Relaxed surfaces of Bi2Sb2Te3 (R-3m)

Miller indices refer to the conventional cell with roughly a = 4.4 Å, c = 41.4 Å. A slab's termination, or an adsorbate's site, needn't be the most stable one. Unless it was free, the lattice is the bulk crystal's, which may come from another functional.

A (0001) slab (2 Bi, 2 Sb and 3 Te atoms), relaxed in r2SCAN+rVV10 with the first 3 atoms held:
7
Lattice="4.372 0 0 -2.186 3.7863 0 0 0 25.9532" pbc="T T F"
Te 2.186 1.262 11.539
Sb 0 0 13.206
Te 0 2.524 15.131
Bi 0 0 7.241
Bi 0 2.524 8.922
Sb 2.186 1.262 17.084
Te 0 0 18.722

A (1 0 -1 10) slab (16 Bi, 16 Sb and 24 Te atoms), relaxed in r2SCAN+rVV10 with the first 18 atoms held:
56
Lattice="8.7441 0 0 0 18.9379 0 0 0 25.7516" pbc="T T F"
Bi 0 14.302 11.374
Bi 4.372 14.302 11.374
Bi 2.186 12.206 11.555
Bi 6.558 12.206 11.555
Te 0 9.407 12.364
Te 4.372 9.407 12.364
Sb 2.186 7.323 12.534
Sb 6.558 7.323 12.534
Te 0 5.047 12.876
Te 4.372 5.047 12.876
Sb 2.186 2.771 13.218
Sb 6.558 2.771 13.218
Te 0 0.686 13.388
Te 4.372 0.686 13.388
Bi 2.186 16.825 14.197
Bi 6.558 16.825 14.197
Bi 0 14.729 14.378
Bi 4.372 14.729 14.378
Te 0 18.844 7.351
Te 0 14.548 7.704
Sb 2.173 16.413 7.772
Sb 6.571 16.413 7.772
Te 4.372 14.385 7.922
Bi 2.196 11.437 8.671
Bi 6.548 11.437 8.671
Bi 0 9.396 9.309
Bi 4.372 9.415 9.348
Te 2.166 6.643 9.458
Te 6.578 6.643 9.458
Sb 0 4.7 9.807
Sb 4.372 4.715 9.836
Sb 0 0.158 10.067
Sb 4.372 0.154 10.092
Te 2.214 2.409 10.27
Te 6.53 2.409 10.27
Te 2.223 17.022 10.563
Te 6.521 17.022 10.563
Te 2.149 12.009 15.189
Te 6.595 12.009 15.189
Te 2.158 7.685 15.482
Te 6.586 7.685 15.482
Sb 0 9.939 15.66
Sb 4.372 9.935 15.685
Sb 0 5.379 15.915
Sb 4.372 5.394 15.945
Te 2.206 3.451 16.294
Te 6.538 3.451 16.294
Bi 0 0.679 16.403
Bi 4.372 0.697 16.442
Bi 2.176 17.594 17.081
Bi 6.568 17.594 17.081
Te 0 14.646 17.829
Sb 2.199 12.618 17.979
Sb 6.545 12.618 17.979
Te 4.372 14.483 18.047
Te 4.372 10.188 18.4

A (10-14) slab (16 Bi, 16 Sb and 24 Te atoms), relaxed in r2SCAN+rVV10 with the first 22 atoms held:
56
Lattice="8.7441 0 0 0 14.9947 0 0 0 28.721" pbc="T T F"
Sb 2.186 2.237 11.876
Sb 6.558 2.237 11.876
Te 0 4.232 12.503
Te 4.372 4.232 12.503
Bi 2.186 7.13 12.807
Bi 6.558 7.13 12.807
Bi 0 9.139 13.429
Bi 4.372 9.139 13.429
Te 2.186 12.037 13.733
Te 6.558 12.037 13.733
Sb 0 14.032 14.361
Sb 4.372 14.032 14.361
Te 2.186 1.275 14.901
Te 6.558 1.275 14.901
Sb 0 3.512 15.441
Sb 4.372 3.512 15.441
Te 2.186 5.507 16.068
Te 6.558 5.507 16.068
Bi 0 8.405 16.373
Bi 4.372 8.405 16.373
Bi 2.186 10.414 16.994
Bi 6.558 10.414 16.994
Sb 0 11.667 7.503
Te 2.127 13.457 7.747
Te 6.617 13.457 7.747
Sb 0 0.611 8.384
Sb 4.372 0.949 8.443
Te 2.195 2.716 8.818
Te 6.549 2.716 8.818
Bi 4.372 5.401 9.618
Bi 0 5.462 9.619
Bi 2.203 7.517 9.817
Bi 6.541 7.517 9.817
Te 4.372 10.681 10.236
Te 0 10.651 10.258
Sb 2.279 12.59 10.776
Sb 6.465 12.59 10.776
Te 0 14.986 11.331
Te 4.372 14.95 11.363
Te 4.372 13.266 17.575
Te 0 13.266 17.736
Sb 2.165 0.405 18.062
Sb 6.579 0.405 18.062
Te 0 2.607 18.255
Te 4.372 2.611 18.427
Sb 2.181 5.095 18.957
Sb 6.563 5.095 18.957
Te 0 6.921 19.555
Te 4.372 6.888 19.592
Bi 2.222 9.973 19.968
Bi 6.522 9.973 19.968
Bi 4.372 12.106 20.324
Bi 0 11.992 20.446
Te 2.167 0.11 20.907
Te 6.577 0.11 20.907
Sb 4.372 1.753 21.324

A (10-17) slab (8 Bi, 8 Sb and 12 Te atoms), relaxed in r2SCAN+rVV10 with the first 14 atoms held:
28
Lattice="4.372 0 0 -2.186 16.6555 0 0 0 24.558" pbc="T T F"
Te 0 6.246 10.44
Bi 0 1.255 10.585
Sb 2.186 8.329 10.625
Te 0 10.63 10.674
Sb 2.186 12.931 10.723
Bi 2.186 3.351 10.763
Te 0 15.014 10.909
Te 2.186 8.255 13.649
Bi 2.186 3.263 13.795
Sb 0 10.338 13.835
Te 2.186 12.639 13.884
Sb 0 14.94 13.933
Bi 0 5.359 13.973
Te 0 0.367 14.118
Te 2.187 4.137 7.295
Sb 0 6.043 7.543
Bi 0.001 1.073 7.59
Te 2.186 8.569 7.688
Sb 0 10.769 7.65
Te 2.187 12.859 7.775
Bi 0 15.628 7.843
Bi 2.186 7.641 16.715
Te -0.001 10.41 16.783
Sb 2.186 12.5 16.908
Te 0 14.7 16.87
Sb 0 0.571 17.015
Bi -0.001 5.54 16.968
Te 2.185 2.477 17.263
